Relaxed structures from a DFT study of a free-standing (010) film of 6 cation layers cut from polar orthorhombic (Pca21) Hf0.5Zr0.5O2; polar axis c, Hf and Zr in alternate planes, 1×2 cell, bare

They can include metastable forms, forms that only their symmetry keeps from distorting, and reference structures, such as a clean host or a free molecule. Many lattices were held, and may come from another functional. Learned potentials proposed many of the starting structures, and made any amorphous part.

A film (12 Hf, 48 O and 12 Zr atoms), relaxed in r2SCAN+rVV10:
72
Lattice="5.0614 0 0 -0.0377 10.4961 0 0 0 28.2" pbc="T T F"
O 4.582 0.782 6.989
O 2.042 1.792 6.977
O 4.563 6.03 6.989
O 2.023 7.04 6.977
Zr 3.706 2.276 7.924
Zr 3.688 7.524 7.924
Hf 1.174 0.336 8.017
Hf 1.155 5.584 8.017
O 5.013 3.842 8.797
O 2.463 4.059 8.796
O 4.994 9.09 8.797
O 2.444 9.307 8.796
O 0.018 1.341 9.398
O 2.536 1.316 9.399
O -0.001 6.589 9.398
O 2.517 6.564 9.399
Hf 1.249 2.864 10.228
Zr 3.765 5.032 10.24
Hf 1.23 8.112 10.228
Zr 3.746 10.28 10.24
O 3.121 3.289 11.183
O 0.602 4.573 11.205
O 3.102 8.537 11.183
O 0.583 9.821 11.205
O 3.162 0.653 11.997
O 0.642 1.962 11.973
O 3.143 5.901 11.997
O 0.624 7.21 11.973
Hf 1.286 0.205 12.941
Zr 3.809 2.454 12.933
Hf 1.267 5.453 12.941
Zr 3.79 7.702 12.933
O 0.011 3.89 13.884
O 2.523 4.015 13.882
O -0.008 9.138 13.884
O 2.505 9.263 13.882
O 0.021 1.266 14.316
O 2.533 1.391 14.318
O 0.002 6.514 14.316
O 2.514 6.639 14.318
Hf 1.277 2.83 15.259
Zr 3.8 5.078 15.267
Hf 1.258 8.078 15.259
Zr 3.781 10.326 15.267
O 3.153 3.277 16.203
O 0.634 4.586 16.227
O 3.134 8.525 16.203
O 0.615 9.834 16.227
O 3.131 0.666 17.017
O 0.613 1.95 16.995
O 3.113 5.914 17.017
O 0.594 7.198 16.995
Hf 1.259 0.241 17.972
Zr 3.775 2.409 17.96
Hf 1.241 5.489 17.972
Zr 3.756 7.657 17.96
O 2.528 3.941 18.801
O 0.01 3.965 18.802
O -0.009 9.213 18.802
O 2.509 9.189 18.801
O 5.024 1.219 19.404
O 2.474 1.436 19.404
O 5.005 6.467 19.404
O 2.455 6.684 19.404
Hf 1.166 2.961 20.183
Hf 1.148 8.209 20.183
Zr 3.699 4.901 20.276
Zr 3.68 10.149 20.276
O 4.575 3.408 21.211
O 2.034 4.417 21.223
O 4.556 8.656 21.211
O 2.015 9.665 21.223

A film (12 Hf, 48 O and 12 Zr atoms), relaxed in r2SCAN+rVV10:
72
Lattice="5.0614 0 0 -0.0377 10.4961 0 0 0 28.3" pbc="T T F"
O 4.514 0.774 7.021
O 1.974 1.784 7.008
O 4.495 6.02 7.021
O 1.955 7.032 7.009
Hf 1.108 0.328 8.049
Zr 3.639 2.268 7.955
Hf 1.088 5.575 8.049
Zr 3.621 7.516 7.955
O 4.945 3.834 8.83
O 2.395 4.05 8.829
O 4.929 9.082 8.826
O 2.379 9.299 8.826
O 2.469 1.308 9.431
O 5.013 1.332 9.43
O 2.45 6.555 9.431
O 4.994 6.58 9.43
Hf 1.181 2.855 10.26
Zr 3.697 5.025 10.272
Hf 1.165 8.104 10.259
Zr 3.681 10.272 10.271
O 3.049 3.283 11.219
O 0.531 4.562 11.241
O 3.041 8.527 11.211
O 0.523 9.816 11.232
O 3.099 0.648 12.027
O 0.574 1.956 12.006
O 3.076 5.891 12.03
O 0.56 7.201 12.002
Hf 1.223 0.199 12.971
Zr 3.74 2.448 12.965
Hf 1.199 5.445 12.973
Zr 3.728 7.695 12.964
O 4.997 3.883 13.93
O 2.447 4.009 13.93
O 4.999 9.129 13.903
O 2.45 9.258 13.9
O 5.017 1.263 14.349
O 2.466 1.391 14.348
O 4.997 6.501 14.346
O 2.449 6.629 14.349
Hf 1.2 2.816 15.297
Zr 3.723 5.08 15.306
Hf 1.202 8.077 15.286
Zr 3.723 10.314 15.294
O 3.098 8.507 16.217
O 0.58 9.839 16.24
O 3.052 3.283 16.259
O 0.53 4.565 16.284
O 3.079 0.646 17.024
O 0.538 7.202 17.003
O 0.528 1.937 17.05
O 3.024 5.914 17.071
Hf 1.208 0.237 18.002
Zr 3.699 2.416 17.993
Hf 1.153 5.473 18.007
Zr 3.698 7.646 17.995
O 2.446 9.149 18.824
O 4.989 9.245 18.829
O 4.911 3.925 18.862
O 2.367 3.973 18.857
O 2.443 1.382 19.335
O 4.963 6.514 19.341
O 4.997 1.276 19.582
O 2.418 6.622 19.571
Hf 1.208 2.948 20.242
Hf 1.096 8.202 20.213
Zr 3.733 4.909 20.338
Zr 3.63 10.15 20.307
O 4.502 8.643 21.231
O 1.962 9.671 21.242
O 2.823 3.425 21.282
O 0.302 4.395 21.292

A film (12 Hf, 48 O and 12 Zr atoms), relaxed in r2SCAN+rVV10:
72
Lattice="5.0614 0 0 -0.0377 10.4961 0 0 0 28.7" pbc="T T F"
O 4.536 0.752 7.013
O 1.995 1.766 7.002
O 4.517 5.999 7.016
O 1.976 7.013 7.008
Zr 3.661 2.248 7.948
Hf 1.13 0.306 8.04
Hf 1.109 5.555 8.046
Zr 3.643 7.494 7.951
O 4.965 3.814 8.83
O 2.418 4.035 8.825
O 4.95 9.06 8.826
O 2.401 9.279 8.828
O 2.492 1.29 9.423
O 5.035 1.308 9.419
O 2.472 6.539 9.431
O 5.016 6.558 9.424
Hf 1.2 2.831 10.253
Zr 3.717 5.013 10.275
Hf 1.183 8.085 10.259
Zr 3.702 10.253 10.269
O 3.058 3.27 11.215
O 0.544 4.534 11.247
O 3.042 8.516 11.231
O 0.528 9.784 11.248
O 3.116 0.619 12.013
O 0.594 1.918 11.984
O 3.102 5.869 12.04
O 0.568 7.169 11.986
Zr 3.788 2.423 12.928
Hf 1.265 0.149 12.986
Hf 1.232 5.443 12.955
Zr 3.761 7.716 12.981
O 5.027 3.85 13.943
O -0.009 9.059 13.932
O 2.467 4.009 13.976
O 2.491 9.269 13.985
O 5.052 1.212 14.311
O 2.505 1.447 14.297
O 2.469 6.677 14.334
O -0.023 6.46 14.353
Zr 3.727 5.113 15.247
Hf 1.206 2.757 15.28
Hf 1.208 8.055 15.402
Zr 3.75 10.343 15.368
O 0.506 9.768 16.301
O 0.196 4.342 16.431
O 2.946 8.614 16.436
O 2.661 3.589 16.56
O 2.914 0.727 16.844
O 0.395 1.838 16.926
O 3.101 6.053 16.924
O 0.463 7.029 17.065
Hf 1.468 5.239 17.822
Hf 1.274 0.291 18.008
Zr 4.048 2.881 18.007
Zr 3.771 7.728 18.071
O 4.886 9.355 18.773
O 2.65 1.742 18.962
O 0.339 4.012 19.052
O 2.062 6.828 19.136
O 2.839 4.305 19.202
O 2.304 9.57 19.457
O 0.161 1.474 19.555
O 4.567 6.915 19.947
Hf 1.664 2.903 20.348
Zr 3.736 0.305 20.433
Hf 0.878 8.361 20.431
Zr 2.916 5.912 20.8
O 2.632 1.526 21.479
O 4.855 9.606 21.484
O 1.942 4.403 21.618
O 2.053 7.389 21.698

A film (12 Hf, 48 O and 12 Zr atoms), relaxed in r2SCAN+rVV10:
72
Lattice="5.0614 0 0 -0.0377 10.4961 0 0 0 28.3" pbc="T T F"
O 2.833 0.802 7
O 0.312 1.77 6.992
O 4.513 6.017 7.05
O 1.974 7.044 7.039
Zr 3.744 2.284 7.945
Hf 1.219 0.322 8.041
Zr 3.642 7.524 7.974
Hf 1.107 5.576 8.068
O 2.428 3.996 8.713
O 4.971 9.147 8.698
O 4.973 3.888 8.943
O 2.417 9.253 8.944
O 2.378 1.347 9.427
O 4.922 1.299 9.421
O 2.457 6.522 9.457
O 5.001 6.619 9.453
Hf 1.163 2.846 10.276
Zr 3.709 5.022 10.288
Hf 1.183 8.108 10.279
Zr 3.674 10.285 10.288
O 3.03 3.291 11.214
O 0.508 9.81 11.228
O 0.542 4.573 11.284
O 3.059 8.513 11.253
O 3.067 0.66 12.021
O 0.54 1.941 11.999
O 0.594 7.211 12.039
O 3.107 5.879 12.066
Hf 1.215 0.192 12.983
Zr 3.732 2.456 12.976
Hf 1.211 5.451 12.996
Zr 3.739 7.688 12.987
O 4.998 3.877 13.949
O 2.45 4.005 13.947
O 5.002 9.132 13.919
O 2.451 9.264 13.919
O 5.01 1.263 14.352
O 2.458 1.391 14.35
O 5.01 6.498 14.377
O 2.462 6.63 14.381
Hf 1.199 2.814 15.314
Zr 3.728 5.078 15.324
Hf 1.208 8.076 15.304
Zr 3.723 10.314 15.31
O 3.102 8.509 16.235
O 3.053 3.28 16.275
O 0.535 4.562 16.303
O 0.58 9.84 16.256
O 3.075 0.648 17.036
O 0.546 7.204 17.024
O 0.524 1.933 17.063
O 3.031 5.911 17.092
Hf 1.208 0.236 18.018
Zr 3.7 2.416 18.009
Hf 1.157 5.473 18.024
Zr 3.702 7.646 18.012
O 2.447 9.148 18.841
O 4.991 9.245 18.846
O 4.913 3.923 18.878
O 2.369 3.971 18.873
O 2.444 1.381 19.351
O 4.966 6.513 19.359
O 4.998 1.276 19.597
O 2.421 6.622 19.59
Hf 1.099 8.202 20.23
Hf 1.209 2.947 20.258
Zr 3.632 10.149 20.324
Zr 3.735 4.908 20.353
O 4.505 8.644 21.249
O 2.825 3.424 21.298
O 0.303 4.394 21.308
O 1.965 9.671 21.259

A film (12 Hf, 48 O and 12 Zr atoms), relaxed in r2SCAN+rVV10:
72
Lattice="5.0614 0 0 -0.0377 10.4961 0 0 0 28.7" pbc="T T F"
O 4.559 0.748 7.043
O 2.019 1.778 7.034
O 2.842 6.03 6.999
O 0.321 6.999 6.988
Zr 3.753 7.512 7.941
Zr 3.687 2.255 7.968
Hf 1.227 5.55 8.04
Hf 1.154 0.307 8.062
O 5.016 3.876 8.7
O 2.439 9.226 8.713
O 2.463 3.989 8.945
O 4.984 9.115 8.942
O 5.045 1.346 9.444
O 4.929 6.524 9.415
O 2.385 6.577 9.427
O 2.502 1.257 9.452
Hf 1.222 2.836 10.273
Zr 3.714 5.027 10.293
Hf 1.17 8.076 10.278
Zr 3.718 10.249 10.284
O 0.532 4.529 11.239
O 3.027 8.523 11.227
O 3.078 3.258 11.26
O 0.542 9.794 11.295
O 0.632 1.929 12.022
O 3.072 5.883 12.034
O 0.536 7.154 11.981
O 3.15 0.606 12.052
Hf 1.28 0.154 13.011
Zr 3.801 2.412 12.952
Hf 1.223 5.436 12.966
Zr 3.755 7.724 12.993
O 5.03 3.855 13.954
O 2.468 4.015 13.991
O -0.005 9.051 13.954
O 2.498 9.264 14.003
O 0.007 1.21 14.343
O 2.524 1.446 14.338
O 2.461 6.675 14.336
O 5.031 6.459 14.355
Hf 1.211 2.762 15.293
Zr 3.727 5.113 15.263
Hf 1.212 8.051 15.42
Zr 3.76 10.341 15.387
O 0.524 9.77 16.316
O 0.201 4.343 16.44
O 2.955 8.608 16.449
O 2.67 3.583 16.575
O 2.954 0.715 16.889
O 0.421 1.843 16.949
O 3.095 6.052 16.934
O 0.461 7.024 17.077
Hf 1.469 5.231 17.84
Hf 1.285 0.286 18.026
Zr 4.048 2.864 18.019
Zr 3.773 7.724 18.088
O 4.896 9.346 18.786
O 2.65 1.739 18.987
O 0.338 4.003 19.064
O 2.84 4.298 19.217
O 2.064 6.822 19.151
O 2.312 9.561 19.474
O 0.163 1.465 19.572
O 4.57 6.907 19.96
Hf 1.662 2.898 20.366
Hf 0.882 8.355 20.446
Zr 3.738 0.3 20.452
Zr 2.919 5.905 20.814
O 2.634 1.521 21.498
O 4.859 9.599 21.499
O 1.937 4.401 21.632
O 2.059 7.384 21.712

A film (12 Hf, 48 O and 12 Zr atoms), relaxed in r2SCAN+rVV10:
72
Lattice="5.0614 0 0 -0.0377 10.4961 0 0 0 29.5" pbc="T T F"
O 1.666 10.056 7.008
O 1.986 4.267 7.143
O 4.55 1.93 7.192
O 1.205 7.204 7.221
Zr 2.477 8.571 7.928
Zr 3.232 3.132 8.083
Hf 0.527 0.629 8.188
Hf 1.129 5.611 8.381
O 4.134 9.733 8.634
O 4.449 4.604 8.703
O 2.134 1.664 9.139
O 2.525 6.901 9.433
O 1.742 9.442 9.66
O 2.103 4.216 9.771
O 4.815 1.466 9.99
O 0.105 6.566 10.09
Zr 3.411 10.492 10.525
Zr 3.578 5.415 10.653
Hf 1.203 2.659 10.894
Hf 1.257 7.884 11.03
O 4.764 3.96 11.435
O 4.684 9.165 11.408
O 2.675 1.501 11.808
O 2.757 6.778 12.05
O 2.331 9.438 12.273
O 2.337 4.195 12.361
O 0.307 1.769 12.594
O 0.361 7.055 12.768
Zr 3.905 3.139 13.232
Zr 3.887 8.355 13.274
Hf 1.622 0.513 13.482
Hf 1.616 5.698 13.682
O 0.17 9.628 14.138
O 0.018 4.48 14.18
O 3.045 1.659 14.441
O 3.076 6.897 14.64
O 2.687 4.233 14.989
O 2.812 9.498 14.951
O 0.627 1.465 15.108
O 0.623 6.643 15.402
Zr 4.439 0.116 15.926
Hf 1.962 2.604 16.116
Zr 4.216 5.345 16.056
Hf 1.915 8.039 16.119
O 0.514 3.937 16.835
O 0.515 9.284 16.906
O 3.277 1.369 17.003
O 2.722 6.489 17.234
O 3.09 3.869 17.551
O 0.71 1.289 17.655
O 2.912 9.015 17.738
O 0.011 6.252 17.977
Hf 1.558 5.004 18.361
Zr 4.32 2.467 18.649
Hf 1.51 10.243 18.701
Zr 3.793 7.502 18.973
O 2.999 1.066 19.505
O 0.888 3.499 19.45
O 0.142 8.936 19.546
O 2.248 6.261 19.864
O 0.481 1.033 20.304
O 3.472 3.597 20.258
O 2.606 8.997 20.367
O 4.647 6.619 20.776
Hf 1.968 2.405 20.997
Zr 4.013 10.371 21.163
Hf 1.088 7.886 21.303
Zr 3.093 5.339 21.556
O 2.975 1.136 22.165
O 1.792 3.978 22.185
O 0.087 9.216 22.295
O 2.218 6.806 22.492
